Relaxed structures from a DFT study of a free-standing (010) film of 6 cation layers cut from monoclinic (P21/c) HfO2; 1×2 cell, bare

They can include metastable forms, forms that only their symmetry keeps from distorting, and reference structures, such as a clean host or a free molecule. Many lattices were held, and may come from another functional. Learned potentials proposed many of the starting structures, and made any amorphous part.

A film (24 Hf and 48 O atoms), relaxed in r2SCAN+rVV10:
72
Lattice="5.0868 0 0 1.6971 10.3598 0 0 0 28.7" pbc="T T F"
O 5.501 2.546 6.991
O 3.375 5.158 6.988
O 6.35 7.726 6.991
O 4.223 10.338 6.988
Hf 1.482 1.271 8.045
Hf 4.437 3.848 8.039
Hf 2.331 6.451 8.045
Hf 5.286 9.027 8.039
O 5.931 5.161 8.816
O 6.779 10.341 8.816
O 2.954 2.551 8.852
O 3.802 7.731 8.852
O 5.489 2.648 9.617
O 3.434 5.118 9.583
O 6.337 7.828 9.617
O 4.283 10.298 9.583
Hf 4.011 1.217 10.414
Hf 1.872 3.904 10.43
Hf 4.86 6.397 10.414
Hf 2.72 9.084 10.43
O 0.608 0.562 11.331
O 1.456 5.742 11.331
O 3.181 2.712 11.557
O 4.029 7.892 11.557
O 3.153 0.216 12.069
O 0.852 3.326 12.119
O 4.001 5.396 12.069
O 1.701 8.505 12.119
Hf 1.693 1.541 12.848
Hf 2.542 6.72 12.848
Hf 4.315 3.763 13.28
Hf 5.164 8.943 13.28
O 5.041 1.798 13.901
O 5.89 6.978 13.901
O 2.701 2.749 14.269
O 3.55 7.929 14.269
O 2.277 0.159 14.431
O 3.126 5.339 14.431
O 5.466 4.388 14.799
O 6.314 9.568 14.799
Hf 3.891 1.173 15.42
Hf 4.74 6.353 15.42
Hf 2.118 4.131 15.851
Hf 2.966 9.311 15.851
O 0.429 0.736 16.581
O 3.578 2.807 16.631
O 1.277 5.916 16.581
O 4.427 7.987 16.631
O 2.758 0.123 17.143
O 3.606 5.302 17.143
O 1.033 3.152 17.369
O 1.882 8.332 17.369
Hf 1.449 1.315 18.27
Hf 4.437 3.808 18.286
Hf 2.298 6.495 18.27
Hf 5.285 8.988 18.286
O 5.067 0.058 19.083
O 3.012 2.528 19.117
O 5.915 5.238 19.083
O 3.86 7.708 19.117
O 3.381 5.141 19.847
O 4.229 10.321 19.847
O 0.422 2.572 19.884
O 1.271 7.752 19.884
Hf 4.016 1.258 20.661
Hf 1.909 3.861 20.655
Hf 4.865 6.438 20.661
Hf 2.758 9.041 20.655
O 2.955 2.57 21.712
O 0.844 5.138 21.709
O 3.804 7.75 21.712
O 1.693 10.318 21.709
